Relaxed crystal structures

PrOI (P4/nmm), relaxed in r2SCAN+D4:
{"group": "P4/nmm", "origin": 2, "cell": {"a": 4.112, "c": 9.357}, "sites": [["Pr", "2c", 0.25, 0.25, 0.1261], ["O", "2a", 0.75, 0.25, 0], ["I", "2c", 0.25, 0.25, 0.6721]]}

B3O3F3 (R3), relaxed in r2SCAN+D4:
{"group": "R3", "cell": {"a": 7.132, "c": 8.088}, "sites": [["B", "9b", 0.1594, 0.9484, 0], ["O", "9b", 0.8382, 0.0521, -0.0005], ["F", "9b", 0.3159, 0.9007, -0.0021]]}

B3O3F3 (Pbca), relaxed in r2SCAN+D4:
{"group": "Pbca", "cell": {"a": 11.623, "b": 4.608, "c": 4.129}, "sites": [["B", "8c", 0.6939, 0.9078, 0.1956], ["O", "8c", 0.778, 0.1197, 0.3457], ["F", "8c", 0.5857, 0.9863, 0.2539]]}

B3O3F3 (Pnma), relaxed in r2SCAN+D4:
{"group": "Pnma", "cell": {"a": 4.341, "b": 5.16, "c": 5.687}, "sites": [["B", "4c", 0.2271, 0.25, 0.1449], ["O", "4c", 0.0393, 0.25, 0.336], ["F", "4c", 0.1131, 0.25, 0.9278]]}
